Relaxed surfaces of AlIr (Pm-3m)

Miller indices refer to the conventional cell with roughly a = 3.0 Å. A slab's termination, or an adsorbate's site, needn't be the most stable one. Unless it was free, the lattice is the bulk crystal's, which may come from another functional.

A (110) slab with Al2 beyond the crystal's formula (14 Al and 12 Ir atoms), relaxed in r2SCAN:
26
Lattice="5.1838 0 0 1.7279 4.8873 0 0 0 27.0176" pbc="T T F"
Al 0 0 7.171
Al 3.456 2.444 7.171
Ir 0.864 2.444 7.286
Al 1.758 1.179 9.199
Al 5.153 3.708 9.199
Ir 4.309 1.214 9.313
Ir 2.603 3.673 9.313
Al 0 0 11.389
Ir 2.592 0 11.399
Ir 0.864 2.444 11.403
Al 3.456 2.444 11.389
Al 1.728 1.222 13.509
Ir 4.32 1.222 13.509
Ir 2.592 3.665 13.509
Al 5.184 3.665 13.509
Al 0 0 15.629
Ir 2.592 0 15.614
Ir 0.864 2.444 15.618
Al 3.456 2.444 15.629
Ir 4.331 1.23 17.704
Ir 2.581 3.658 17.704
Al 1.698 1.265 17.818
Al 5.214 3.622 17.818
Ir 2.592 0 19.732
Al 0 0 19.847
Al 3.456 2.444 19.847

A (110) slab with Al4 beyond the crystal's formula (16 Al and 12 Ir atoms), relaxed in r2SCAN:
28
Lattice="4.2325 0 0 0 5.9857 0 0 0 27.0176" pbc="T T F"
Al 2.116 1.496 6.795
Al 0 3.096 7.095
Al 0 5.883 7.095
Ir 2.116 4.489 7.266
Al 2.116 0.01 9.249
Ir 0 1.496 9.249
Al 2.116 2.983 9.249
Ir 0 4.489 9.322
Al 0 0.013 11.38
Ir 2.116 1.496 11.413
Al 0 2.98 11.38
Ir 2.116 4.489 11.404
Al 2.116 0 13.509
Ir 0 1.496 13.515
Al 2.116 2.993 13.509
Ir 0 4.489 13.503
Ir 2.116 1.496 15.614
Al 0 3.006 15.638
Ir 2.116 4.489 15.605
Al 0 5.972 15.638
Ir 0 1.496 17.695
Al 2.116 3.002 17.769
Ir 0 4.489 17.769
Al 2.116 5.976 17.769
Ir 2.116 1.496 19.752
Al 0 0.103 19.923
Al 0 2.89 19.923
Al 2.116 4.489 20.223

A (110) slab (7 Al and 7 Ir atoms), relaxed in r2SCAN:
14
Lattice="2.9929 0 0 0 4.2325 0 0 0 27.0176" pbc="T T F"
Al 0 0 7.032
Ir 1.496 2.116 7.258
Al 0 2.116 9.238
Ir 1.496 0 9.337
Al 0 0 11.382
Ir 1.496 2.116 11.411
Ir 1.496 0 13.509
Al 0 2.116 13.509
Al 0 0 15.635
Ir 1.496 2.116 15.607
Ir 1.496 0 17.681
Al 0 2.116 17.78
Ir 1.496 2.116 19.76
Al 0 0 19.986

A (110) slab with Al2 beyond the crystal's formula (14 Al and 12 Ir atoms), relaxed in r2SCAN:
26
Lattice="4.2325 0 0 0 5.9857 0 0 0 29.1339" pbc="T T F"
Al 0 0 7.409
Al 2.116 2.993 9.088
Al 2.116 0 9.322
Ir 0 1.513 9.29
Ir 0 4.473 9.29
Al 0 0 11.351
Ir 2.116 1.511 11.42
Al 0 2.993 11.386
Ir 2.116 4.475 11.42
Al 2.116 0 13.494
Ir 0 1.492 13.515
Al 2.116 2.993 13.518
Ir 0 4.494 13.515
Al 0 0 15.64
Ir 2.116 1.492 15.619
Al 0 2.993 15.616
Ir 2.116 4.494 15.619
Ir 0 1.511 17.714
Al 2.116 2.993 17.748
Ir 0 4.475 17.714
Al 2.116 0 17.783
Al 0 0 19.812
Ir 2.116 1.513 19.844
Ir 2.116 4.473 19.844
Al 0 2.993 20.046
Al 2.116 0 21.725
